Relaxed surfaces of HfSSe (P3m1)

Miller indices refer to the conventional cell with roughly a = 3.7 Å, c = 6.0 Å. A slab's termination, or an adsorbate's site, needn't be the most stable one. Unless it was free, the lattice is the bulk crystal's, which may come from another functional.

A (0001) slab (3 Hf, 3 S and 3 Se atoms), relaxed in r2SCAN+D4 with the first 3 atoms held:
9
Lattice="3.6982 0 0 -1.8491 3.2028 0 0 0 30.2641" pbc="T T F"
Se 1.849 1.068 13.639
Hf 0 0 15.243
S 0 2.135 16.625
Se 1.849 1.068 7.499
Hf 0 0 9.1
S 0 2.135 10.485
Se 1.849 1.068 19.781
Hf 0 0 21.383
S 0 2.135 22.767

A (11-20) slab (9 Hf, 9 S and 9 Se atoms), relaxed in r2SCAN+D4:
27
Lattice="6.4056 0 0 0 6.1388 0 0 0 29.793" pbc="T T F"
Se 4.392 4.916 7.129
S 1.961 1.331 7.442
Hf 0.003 0.05 7.857
Hf 3.192 0.023 9.13
Se 1.099 4.48 9.347
S 5.319 1.429 9.488
Se 4.257 4.518 11.115
S 2.147 1.302 11.19
Hf 0.003 6.08 11.301
Se 1.074 4.43 13.04
Hf 3.208 6.052 13.005
S 5.339 1.321 13.078
S 2.136 1.271 14.896
Se 4.27 4.457 14.896
Hf 0.005 6.037 14.896
S 5.339 1.321 16.715
Se 1.074 4.43 16.753
Hf 3.208 6.052 16.788
Hf 0.003 6.08 18.492
S 2.147 1.302 18.603
Se 4.257 4.518 18.678
S 5.319 1.429 20.305
Se 1.099 4.48 20.446
Hf 3.192 0.023 20.663
Hf 0.003 0.05 21.936
S 1.961 1.331 22.351
Se 4.392 4.916 22.664

A (10-13) slab (9 Hf, 9 S and 9 Se atoms), relaxed in r2SCAN+D4 with the first 15 atoms held:
27
Lattice="3.6982 0 0 1.8491 11.402 0 0 0 32.4612" pbc="T T F"
Se 3.698 3.943 12.673
Hf 3.698 6.606 12.875
S 3.698 9.15 12.891
Se 1.849 1.244 14.398
Hf 1.849 3.907 14.6
S 1.849 6.451 14.615
Se 1.849 9.947 16.122
Hf 3.698 1.208 16.324
S 3.698 3.752 16.339
Se 3.698 7.248 17.846
Hf 3.698 9.911 18.049
S 1.849 1.053 18.064
Se 1.849 4.549 19.571
Hf 1.849 7.212 19.773
S 1.849 9.756 19.788
Se 3.698 1.519 8.01
Se 3.698 9.422 9.188
Hf 1.849 0.571 9.488
Se 1.849 6.661 10.944
Hf 1.849 9.335 11.18
S 3.698 0.421 11.312
Se 3.698 1.859 21.454
Hf 3.698 4.498 21.471
S 3.698 7.056 21.506
S 1.849 4.517 23.277
Hf 1.849 2.084 23.458
S 3.698 1.498 24.908

A (01-13) slab (9 Hf, 9 S and 9 Se atoms), relaxed in r2SCAN+D4 with the first 11 atoms held:
27
Lattice="3.6982 0 0 -1.8491 11.402 0 0 0 30.162" pbc="T T F"
Se 1.849 3.63 12.316
S 0 9.736 12.673
Hf 1.849 8.093 13.263
Se 0 6.329 14.04
S 0 1.033 14.398
Hf 0 10.792 14.987
Se 1.849 9.028 15.765
S 1.849 3.732 16.122
Hf 0 2.089 16.712
Se 1.849 0.325 17.489
S 0 6.431 17.846
S 1.849 1.588 7.564
Se 0 9.568 8.341
Hf 1.849 11.331 8.344
S 0 4.333 9.223
Hf 1.849 2.712 9.798
Se 0 0.923 10.691
S 1.849 7.04 10.949
Hf 0 5.402 11.547
Hf 1.849 4.78 18.426
Se 0 3.025 19.212
S 1.849 9.09 19.409
Hf 0 7.456 20.187
Se 1.849 5.724 20.953
S 1.849 0.458 21.422
Hf 1.849 10.289 21.527
Se 0 8.586 22.586
